Relaxed point defects in AgRb5P2 (Immm)

Each is one defect in a periodic cell, named by the atoms that it adds and removes. Nearby atoms may have rearranged, and its site needn't be the most stable one. Unless it was free, the lattice is the bulk crystal's, which may come from another functional.

One Ag vacancy (Ag7P16Rb40, net moment 1.3 μB), relaxed in r2SCAN:
63
Lattice="0 -12.6855 0 12.115 19.0283 0 0 0 16.2124" pbc="T T T"
Ag 0 -6.343 0
Rb 3.722 -6.343 0
Rb 1.746 0 0
Ag 5.203 0 0
Ag 6.912 6.343 0
Rb 10.369 6.343 0
Rb 8.393 12.686 0
P 0 -6.343 2.333
P 5.628 0 2.419
P 6.487 6.343 2.419
Rb 2.981 -2.149 2.508
Rb 2.981 2.149 2.508
Rb 9.134 4.194 2.508
Rb 9.134 8.491 2.508
P 0 0 2.71
Rb 3.069 -6.343 3.422
Rb 9.046 12.686 3.422
Rb 0 -9.365 3.835
Rb 0 -3.321 3.835
Rb 6.057 3.171 3.893
Rb 6.057 9.514 3.893
Rb 3.661 0 5.495
Rb 8.454 6.343 5.495
P 2.911 -3.451 5.693
P 9.204 2.891 5.693
P 2.911 3.451 5.693
P 9.204 9.794 5.693
Rb 0 0 5.791
Rb 0 -6.343 5.876
Rb 7.631 0 6.3
Rb 4.484 6.343 6.3
Rb 0 -9.705 8.106
Ag 2.99 -3.567 8.106
Rb 0 -2.98 8.106
Ag 9.125 2.775 8.106
Rb 6.057 3.171 8.106
Ag 2.99 3.567 8.106
Rb 6.057 9.514 8.106
Ag 9.125 9.91 8.106
Rb 7.631 0 9.912
Rb 4.484 6.343 9.912
Rb 0 -6.343 10.336
Rb 0 0 10.422
P 2.911 -3.451 10.52
P 9.204 2.891 10.52
P 2.911 3.451 10.52
P 9.204 9.794 10.52
Rb 3.661 0 10.717
Rb 8.454 6.343 10.717
Rb 6.057 3.171 12.32
Rb 6.057 9.514 12.32
Rb 0 -9.365 12.377
Rb 0 -3.321 12.377
Rb 3.069 -6.343 12.79
Rb 9.046 12.686 12.79
P 0 0 13.502
Rb 2.981 -2.149 13.705
Rb 2.981 2.149 13.705
Rb 9.134 4.194 13.705
Rb 9.134 8.491 13.705
P 5.628 0 13.794
P 6.487 6.343 13.794
P 0 -6.343 13.88
